Relaxed structures from a DFT study of an adatom of Ti on free-standing monolayer 1T-PtSe2

They can include metastable forms and reference structures, such as a clean host or a free molecule. Learned potentials proposed many of the starting structures, and made any amorphous part.

A slab (Pt25Se50Ti, charge -2, net moment 2 μB), relaxed in HSE06:
76
Lattice="18.4601 0 0 -9.23 15.9869 0 0 0 19" pbc="T T F"
Se 12.743 1.126 7.741
Se 10.998 4.222 7.82
Se 14.773 4.228 7.843
Se 5.316 13.975 7.759
Se 9.107 1.063 7.912
Se -1.811 7.448 7.908
Se 12.945 7.406 7.875
Se 11.087 10.295 7.856
Se 0.021 10.668 7.941
Se 1.797 13.846 7.891
Se 16.699 1 8.012
Se 0.049 4.255 7.99
Se 7.322 4.278 7.971
Se 1.881 7.471 7.974
Se 5.556 7.513 8.045
Se 9.177 7.479 7.964
Se -3.68 10.669 7.976
Se 3.745 10.66 7.996
Se -1.88 13.887 7.984
Se 5.418 1.028 8.111
Se 3.675 4.267 8.058
Se 1.82 1.053 8.228
Se 7.483 10.798 8.269
Se -5.624 13.888 8.258
Se 9.332 13.825 8.407
Pt 11.019 0.013 9.146
Pt 14.691 0.042 9.122
Pt 12.883 3.187 9.115
Pt 9.192 3.192 9.211
Pt 16.606 3.201 9.227
Pt 11.081 6.346 9.158
Pt 14.79 6.349 9.174
Pt -1.819 9.576 9.234
Pt -0.01 12.795 9.244
Pt 3.663 12.823 9.222
Pt 5.517 3.213 9.346
Pt 0.015 6.406 9.257
Pt 3.702 6.429 9.322
Pt 7.378 6.401 9.311
Pt -5.479 9.494 9.257
Pt 1.865 9.61 9.265
Pt -3.664 12.766 9.348
Pt -1.892 15.984 9.324
Pt 1.839 3.24 9.404
Pt 9.295 9.513 9.412
Pt 5.567 9.644 9.375
Pt -7.222 12.55 9.523
Pt 7.318 12.909 9.504
Pt 3.656 0.028 9.569
Pt -0.028 0.097 9.57
Se 14.709 2.143 10.448
Se 12.933 5.289 10.447
Se 3.642 14.989 10.429
Se 11.065 2.134 10.451
Se -1.848 5.33 10.527
Se 9.264 5.309 10.522
Se -3.616 8.442 10.54
Se 0.009 14.925 10.538
Se 7.39 2.148 10.606
Se 5.533 5.348 10.639
Se 1.838 5.404 10.63
Se 11.182 8.366 10.558
Se 0.012 8.532 10.55
Se 3.68 8.558 10.61
Se -1.8 11.674 10.581
Se 1.831 11.739 10.562
Se 5.447 11.81 10.628
Se -0.078 2.285 10.697
Se 7.385 8.506 10.684
Se -5.368 11.543 10.663
Se -3.661 14.874 10.72
Se 3.704 2.232 10.752
Ti 9.434 13.599 10.967
Se 7.373 14.985 10.968
Se 9.919 11.189 11.163
Se -7.421 15.529 11.259

A slab (Pt25Se50Ti, charge +2), relaxed in rev-vdW-DF2:
76
Lattice="18.5935 0 0 -9.2967 16.1024 0 0 0 19" pbc="T T F"
Se 5.547 13.67 7.717
Se 5.564 7.449 7.825
Se 9.296 7.487 7.829
Se 3.669 10.687 7.839
Se 7.435 10.739 7.824
Se 7.458 4.241 7.904
Se 1.838 7.491 7.888
Se 13.036 7.532 7.933
Se -0.013 10.747 7.929
Se -3.714 10.768 7.939
Se 11.162 10.772 7.884
Se 1.857 13.973 7.938
Se 5.57 1.051 7.955
Se 9.348 1.062 7.977
Se 3.66 4.231 7.952
Se 11.249 4.232 8
Se -0.06 4.263 8.044
Se -1.877 7.546 7.968
Se -5.571 13.976 7.96
Se -1.855 13.969 7.951
Se 9.308 14.031 8
Se 1.799 1.04 8.073
Se 14.91 4.337 8.136
Se 13.147 1.093 8.181
Se 16.74 1.119 8.205
Pt 5.569 9.616 9.124
Pt 3.714 6.418 9.207
Pt 7.437 6.419 9.178
Pt 11.146 6.462 9.222
Pt 1.85 9.643 9.221
Pt -5.592 9.694 9.241
Pt 9.282 9.652 9.155
Pt 3.701 12.81 9.204
Pt 7.419 12.808 9.184
Pt 7.455 0.005 9.281
Pt 1.845 3.219 9.346
Pt 5.58 3.212 9.25
Pt 9.322 3.215 9.282
Pt -3.734 6.527 9.35
Pt -0.001 6.481 9.285
Pt -1.863 9.698 9.278
Pt -7.434 12.881 9.27
Pt -3.713 12.898 9.282
Pt 0.005 12.888 9.265
Pt 5.588 15.859 9.283
Pt -5.564 16.1 9.319
Pt 1.886 16.095 9.327
Pt 13.042 3.273 9.482
Pt -9.26 16.067 9.491
Pt -1.87 3.391 9.56
Se 5.59 5.376 10.542
Se 3.744 8.568 10.494
Se 7.427 8.57 10.471
Se 11.112 8.609 10.52
Se 5.572 11.721 10.483
Se 9.286 11.752 10.548
Se 3.741 2.165 10.636
Se 7.443 2.171 10.585
Se 1.874 5.403 10.605
Se 9.286 5.396 10.551
Se 0.004 8.618 10.598
Se -3.744 8.678 10.621
Se -5.588 11.814 10.588
Se -1.852 11.832 10.606
Se 1.857 11.775 10.574
Se 3.735 14.899 10.592
Se -3.696 15.041 10.615
Se 0.013 15.026 10.604
Ti 16.336 1.064 10.711
Se 11.14 2.143 10.69
Se 12.947 5.502 10.672
Se -1.835 5.57 10.725
Se -7.374 14.975 10.683
Se 0.052 2.172 10.942
Se 7.53 14.767 10.89
Se 14.828 2.882 11.283

A slab (Pt25Se50Ti, charge +1, net moment 1 μB), relaxed in rev-vdW-DF2:
76
Lattice="18.5935 0 0 -9.2967 16.1024 0 0 0 19" pbc="T T F"
Se 0.214 4.441 7.491
Se 5.559 13.696 7.492
Se 16.715 1.083 7.647
Se 3.724 4.276 7.648
Se 1.877 7.541 7.624
Se 5.61 7.496 7.615
Se 3.705 10.707 7.624
Se 7.456 10.738 7.648
Se 1.827 1.067 7.677
Se 5.57 1.064 7.674
Se 9.308 1.064 7.712
Se 7.462 4.28 7.66
Se -1.875 7.517 7.675
Se 9.321 7.5 7.66
Se 13.029 7.51 7.712
Se -3.727 10.743 7.682
Se -0.003 10.737 7.672
Se 11.16 10.746 7.675
Se -5.588 13.961 7.678
Se -1.87 13.959 7.682
Se 1.849 13.968 7.675
Se 9.286 13.986 7.678
Se 13.024 1.135 7.83
Se 11.271 4.228 7.791
Se 14.827 4.255 7.83
Pt -1.786 3.304 8.905
Pt 3.738 6.443 8.939
Pt 5.586 9.644 8.94
Pt 5.541 15.997 8.907
Pt 3.704 0.006 9.001
Pt 18.578 0.008 9.028
Pt 5.581 3.22 8.985
Pt 9.311 3.207 9.034
Pt 1.878 3.257 8.954
Pt 7.454 6.432 8.979
Pt 11.175 6.435 9.034
Pt 0.03 6.468 8.958
Pt -5.581 9.671 9.014
Pt -1.863 9.669 8.999
Pt 1.861 9.661 8.982
Pt 9.299 9.659 8.985
Pt 3.71 12.843 8.958
Pt 7.416 12.846 8.955
Pt -3.729 12.888 9.008
Pt -0.008 12.881 9
Pt 11.143 12.892 9.001
Pt -1.869 16.101 9.014
Pt -3.714 6.457 9.052
Pt 1.848 16.091 9.053
Pt 13.029 3.213 9.287
Se 3.709 2.16 10.322
Se 7.425 2.156 10.327
Se -1.803 5.359 10.292
Se 1.885 5.394 10.282
Se 5.584 5.374 10.296
Se 9.294 5.369 10.341
Se -3.713 8.614 10.345
Se -0.002 8.589 10.323
Se 3.74 8.576 10.27
Se 7.435 8.579 10.296
Se 11.142 8.594 10.327
Se -5.596 11.821 10.33
Se -1.865 11.812 10.327
Se 1.857 11.81 10.323
Se 5.568 11.773 10.283
Se 9.281 11.81 10.323
Se -7.452 15.037 10.335
Se -3.739 15.039 10.33
Se -0.02 15.011 10.346
Se 3.753 14.984 10.293
Ti 15.998 1.498 10.351
Se 11.081 2.103 10.447
Se -0.01 2.165 10.403
Se 13.017 5.455 10.447
Se 7.416 15.028 10.403
Se 14.243 2.514 11.509

A slab (Pt25Se50Ti), relaxed in rev-vdW-DF2:
76
Lattice="18.5935 0 0 -9.2967 16.1024 0 0 0 19" pbc="T T F"
Se 0.216 4.439 7.44
Se 5.561 13.696 7.439
Se 1.86 1.08 7.592
Se 5.586 1.071 7.622
Se 16.723 1.081 7.56
Se 3.722 4.284 7.616
Se 7.454 4.292 7.62
Se 1.869 7.549 7.612
Se 5.598 7.503 7.594
Se 9.307 7.501 7.62
Se -3.72 10.731 7.636
Se 0.004 10.733 7.646
Se 3.694 10.709 7.612
Se 7.449 10.737 7.616
Se 11.162 10.729 7.622
Se -5.575 13.954 7.608
Se -1.857 13.959 7.636
Se 9.292 13.951 7.592
Se 9.317 1.07 7.683
Se -1.879 7.502 7.656
Se 13.029 7.499 7.683
Se 1.861 13.979 7.656
Se 13.026 1.161 7.809
Se 11.259 4.235 7.759
Se 14.805 4.242 7.81
Pt 3.716 0.002 8.93
Pt 1.881 3.247 8.908
Pt 5.578 3.22 8.943
Pt -1.793 3.263 8.857
Pt 3.73 6.444 8.917
Pt 7.444 6.437 8.947
Pt 0.02 6.456 8.936
Pt 5.581 9.65 8.917
Pt 9.297 9.661 8.943
Pt 3.716 12.858 8.936
Pt 7.426 12.85 8.908
Pt 11.153 12.883 8.931
Pt 5.575 16.025 8.856
Pt -9.29 16.098 8.91
Pt 11.156 0.001 9.031
Pt 9.299 3.212 9.001
Pt -3.719 6.441 9.032
Pt 11.164 6.443 9.001
Pt -5.578 9.665 8.971
Pt -1.861 9.662 8.966
Pt 1.86 9.661 8.97
Pt -3.722 12.884 8.952
Pt -0.001 12.883 8.966
Pt -1.862 16.1 8.97
Pt 12.998 3.231 9.265
Se 1.875 5.377 10.245
Se 5.578 11.79 10.245
Se -7.445 15.033 10.245
Ti 15.85 1.585 10.326
Se -0.019 2.115 10.299
Se 3.714 2.141 10.272
Se 7.419 2.152 10.288
Se -1.804 5.331 10.26
Se 5.58 5.369 10.264
Se 9.283 5.375 10.307
Se -3.713 8.613 10.311
Se -0.012 8.587 10.308
Se 3.737 8.577 10.253
Se 7.437 8.586 10.264
Se 11.143 8.602 10.288
Se -5.589 11.822 10.274
Se -1.865 11.812 10.284
Se 1.854 11.819 10.308
Se 9.299 11.815 10.272
Se -3.736 15.032 10.273
Se -0.018 15.012 10.311
Se 3.778 15 10.259
Se 7.455 15.061 10.298
Se 11.058 2.112 10.427
Se 12.997 5.47 10.427
Se 14.149 2.567 11.561

A slab (Pt25Se50Ti, charge -1, net moment 1 μB), relaxed in r2SCAN+rVV10:
76
Lattice="18.4222 0 0 -9.2111 15.9541 0 0 0 19" pbc="T T F"
Se 0.171 4.378 7.408
Se 5.503 13.553 7.407
Se 3.811 4.308 7.464
Se 5.561 7.435 7.535
Se 1.784 1.056 7.591
Se 5.517 1.055 7.579
Se 16.551 1.06 7.598
Se 7.411 4.249 7.578
Se -1.886 7.427 7.628
Se 9.232 7.421 7.59
Se 1.844 7.472 7.555
Se -3.7 10.629 7.608
Se -0.01 10.629 7.601
Se 3.656 10.602 7.566
Se 7.386 10.607 7.561
Se 11.056 10.623 7.6
Se -5.541 13.819 7.584
Se -1.856 13.826 7.599
Se 9.2 13.827 7.577
Se 1.834 13.853 7.624
Se 9.227 1.06 7.663
Se 12.906 7.421 7.675
Se 12.906 1.155 7.839
Se 11.165 4.186 7.761
Se 14.665 4.187 7.838
Pt 1.869 3.231 8.805
Pt 3.696 6.379 8.846
Pt 3.658 0.006 8.895
Pt -1.77 3.224 8.878
Pt 5.53 3.194 8.878
Pt 0.012 6.393 8.886
Pt 7.375 6.372 8.902
Pt -1.853 9.57 8.931
Pt 1.835 9.563 8.915
Pt 5.527 9.557 8.871
Pt 9.21 9.56 8.911
Pt 3.668 12.727 8.897
Pt 7.346 12.706 8.868
Pt -3.7 12.764 8.92
Pt -0.014 12.759 8.925
Pt 11.039 12.761 8.91
Pt -1.862 15.949 8.931
Pt 5.508 15.853 8.872
Pt 9.188 15.929 8.94
Pt 9.209 3.177 8.985
Pt 11.059 6.379 8.991
Pt 14.735 6.377 9.029
Pt 12.891 9.573 8.95
Pt 1.828 15.947 9.019
Pt 12.863 3.202 9.297
Se 3.652 2.157 10.178
Se -1.771 5.291 10.245
Se 1.867 5.316 10.155
Se 5.518 5.316 10.197
Se 3.69 8.489 10.2
Se 7.357 8.501 10.219
Se -5.543 11.712 10.248
Se -1.855 11.701 10.246
Se 5.509 11.668 10.206
Se 9.197 11.692 10.235
Se 3.718 14.832 10.246
Se -7.376 14.887 10.231
Se -3.715 14.896 10.234
Ti 15.684 1.563 10.346
Se 7.327 2.123 10.254
Se 9.186 5.321 10.284
Se -3.679 8.54 10.29
Se -0.013 8.506 10.26
Se 11.035 8.522 10.271
Se 1.823 11.697 10.26
Se -0.042 14.861 10.276
Se 7.355 14.86 10.293
Se -0.175 1.991 10.439
Se 10.929 2.076 10.429
Se 12.866 5.432 10.431
Se 14.008 2.574 11.593

A slab (Pt25Se50Ti, charge -1, net moment 1 μB), relaxed in rev-vdW-DF2:
76
Lattice="18.5935 0 0 -9.2967 16.1024 0 0 0 19" pbc="T T F"
Se 5.585 13.66 7.8
Se 14.614 4.488 7.897
Se 9.23 7.5 7.902
Se 12.986 7.564 7.94
Se 7.413 10.706 7.922
Se 11.141 10.729 7.914
Se 9.336 1.076 8.038
Se 7.419 4.263 7.996
Se 11.157 4.261 7.999
Se -1.852 7.529 8.021
Se 1.861 7.479 8.023
Se 5.529 7.455 7.975
Se 0.019 10.739 7.997
Se 3.691 10.701 7.962
Se -3.706 10.761 7.973
Se -5.547 13.976 8.016
Se -1.827 13.971 8.007
Se 1.89 13.982 8.018
Se 9.31 13.985 8.007
Se 5.586 1.062 8.057
Se 3.629 4.223 8.114
Se 1.892 1.07 8.154
Se 13.139 1.111 8.2
Se -0.035 4.211 8.219
Se 16.755 1.142 8.262
Pt 11.118 6.475 9.243
Pt 9.278 9.648 9.24
Pt 9.295 3.223 9.344
Pt 7.413 6.424 9.292
Pt -3.762 6.532 9.339
Pt 1.859 9.647 9.326
Pt 5.564 9.627 9.261
Pt -5.594 9.697 9.274
Pt -1.854 9.689 9.32
Pt 3.734 12.849 9.301
Pt 7.453 12.823 9.261
Pt -7.411 12.855 9.296
Pt -3.69 12.888 9.326
Pt 0.029 12.889 9.328
Pt 11.198 0.007 9.384
Pt 5.578 3.201 9.374
Pt 12.987 3.305 9.443
Pt 3.694 6.407 9.373
Pt -0.008 6.468 9.391
Pt 5.602 15.985 9.424
Pt -5.539 16.078 9.416
Pt -1.821 16.1 9.356
Pt 1.846 3.17 9.547
Pt 16.573 3.472 9.493
Pt -9.193 15.982 9.51
Se 9.291 5.398 10.614
Se 3.73 8.588 10.638
Se 7.434 8.58 10.589
Se 11.137 8.609 10.573
Se -5.556 11.808 10.638
Se -1.837 11.821 10.649
Se 5.595 11.758 10.587
Se 9.319 11.771 10.602
Ti 16.573 1.318 10.707
Se 7.451 2.143 10.687
Se 11.136 2.155 10.725
Se 5.585 5.359 10.679
Se 12.936 5.511 10.65
Se -1.917 5.567 10.741
Se -0.015 8.628 10.679
Se -3.742 8.68 10.654
Se 1.874 11.799 10.658
Se -3.656 15.002 10.695
Se 0.029 15.017 10.673
Se 3.751 14.952 10.674
Se 3.784 2.11 10.778
Se 1.83 5.389 10.764
Se -7.31 14.892 10.758
Se 7.435 14.89 10.86
Se 0.44 1.748 11.191
Se 14.763 2.929 11.2

A slab (Pt25Se50Ti, charge -2), relaxed in r2SCAN+rVV10:
76
Lattice="18.4222 0 0 -9.2111 15.9541 0 0 0 19" pbc="T T F"
Se 3.854 4.316 7.391
Se 0.168 4.369 7.386
Se 5.493 13.552 7.384
Se 5.565 7.421 7.49
Se 1.834 7.457 7.516
Se 7.385 10.523 7.477
Se 3.651 10.597 7.527
Se 5.504 1.044 7.556
Se 1.761 1.051 7.586
Se 9.218 1.056 7.647
Se 16.537 1.059 7.61
Se 7.419 4.241 7.551
Se -1.904 7.419 7.603
Se 9.236 7.399 7.569
Se -3.717 10.626 7.584
Se -0.026 10.622 7.565
Se 11.043 10.626 7.58
Se -5.561 13.817 7.572
Se -1.874 13.82 7.573
Se 9.173 13.848 7.582
Se 1.815 13.851 7.592
Se 12.893 7.41 7.665
Se 12.896 1.15 7.835
Se 11.167 4.174 7.764
Se 14.652 4.171 7.844
Pt 1.888 3.244 8.759
Pt 5.528 3.187 8.845
Pt 3.679 6.359 8.807
Pt 5.524 9.562 8.832
Pt 7.325 12.68 8.816
Pt 3.642 0.006 8.88
Pt -1.778 3.226 8.878
Pt 0.001 6.388 8.856
Pt 7.369 6.364 8.873
Pt 9.199 9.549 8.88
Pt -1.865 9.564 8.903
Pt 1.827 9.553 8.872
Pt 12.877 9.569 8.93
Pt 3.652 12.719 8.861
Pt -3.716 12.759 8.899
Pt -0.028 12.75 8.895
Pt 11.015 12.762 8.897
Pt 5.491 15.834 8.86
Pt -1.873 15.941 8.908
Pt 9.206 3.167 8.975
Pt 11.054 6.368 8.986
Pt 14.725 6.37 9.019
Pt 1.816 15.935 9.003
Pt 9.174 15.938 8.966
Pt 12.853 3.189 9.309
Se 3.645 2.168 10.14
Se 1.853 5.311 10.123
Se 7.315 2.114 10.234
Se -1.776 5.295 10.232
Se 5.503 5.309 10.156
Se -0.019 8.503 10.225
Se 3.68 8.481 10.156
Se 7.343 8.498 10.18
Se -5.557 11.705 10.229
Se -1.866 11.693 10.22
Se 1.81 11.683 10.224
Se 5.491 11.664 10.169
Se 9.157 11.686 10.191
Se 3.701 14.812 10.225
Se -7.383 14.881 10.228
Se -3.724 14.889 10.214
Ti 15.684 1.538 10.339
Se 9.175 5.314 10.27
Se -3.688 8.54 10.27
Se 11.023 8.523 10.255
Se -0.057 14.846 10.253
Se 10.919 2.053 10.431
Se 12.869 5.426 10.438
Se 7.334 14.962 10.379
Se -0.191 2.001 10.455
Se 14 2.531 11.616

A slab (Pt25Se50Ti, charge -2, net moment 2 μB), relaxed in rev-vdW-DF2:
76
Lattice="18.5935 0 0 -9.2967 16.1024 0 0 0 19" pbc="T T F"
Se 5.319 14.113 7.765
Se 9.217 1.069 7.931
Se 12.961 1.088 7.86
Se 11.107 4.248 7.865
Se 14.872 4.28 7.887
Se -1.829 7.505 7.944
Se 13.044 7.462 7.908
Se 11.186 10.4 7.867
Se 1.819 13.951 7.919
Se 5.525 1.076 8.038
Se 16.789 1.061 8.003
Se 0.029 4.304 8.004
Se 3.706 4.306 8.036
Se 7.401 4.298 7.968
Se 1.887 7.529 7.983
Se 5.601 7.544 8.016
Se 9.27 7.532 7.972
Se -3.708 10.727 7.983
Se 0.012 10.744 7.958
Se 3.76 10.74 7.99
Se -1.892 13.977 7.975
Se 1.839 1.093 8.153
Se 7.529 10.823 8.186
Se -5.673 13.967 8.183
Se 9.369 13.912 8.255
Pt 11.129 0.006 9.217
Pt 14.815 0.042 9.222
Pt 12.993 3.213 9.204
Pt -3.694 6.408 9.245
Pt 11.166 6.392 9.214
Pt -1.868 3.25 9.284
Pt 5.562 3.234 9.345
Pt 9.271 3.208 9.257
Pt 7.44 6.442 9.325
Pt 0.017 6.459 9.306
Pt 3.735 6.475 9.335
Pt -5.523 9.579 9.308
Pt -1.836 9.651 9.284
Pt 1.876 9.682 9.298
Pt -3.699 12.862 9.347
Pt -0.015 12.89 9.279
Pt 3.694 12.909 9.264
Pt -1.906 16.1 9.328
Pt 1.853 3.259 9.404
Pt 9.352 9.591 9.422
Pt 5.601 9.693 9.368
Pt 7.343 12.954 9.415
Pt 3.666 0.003 9.508
Pt -0.052 0.152 9.531
Pt 11.294 12.62 9.464
Se 11.15 2.143 10.546
Se 13.024 5.341 10.544
Se 7.434 2.154 10.639
Se 14.842 2.174 10.567
Se 9.323 5.346 10.586
Se -1.852 5.388 10.62
Se 11.243 8.448 10.625
Se -3.651 8.523 10.623
Se 0.017 8.604 10.62
Se -1.831 11.777 10.637
Se 1.852 11.828 10.62
Se 0.001 15.036 10.59
Se 3.679 15.059 10.556
Se 3.729 2.205 10.736
Se 1.868 5.436 10.678
Se 5.576 5.382 10.669
Se 3.712 8.617 10.655
Se 7.43 8.575 10.712
Se -5.429 11.664 10.709
Se 5.515 11.882 10.657
Ti 9.434 13.711 10.705
Se -3.709 14.991 10.712
Se -0.057 2.349 10.774
Se 7.311 15.095 10.85
Se 9.922 11.322 11.177
Se -7.595 15.59 11.235
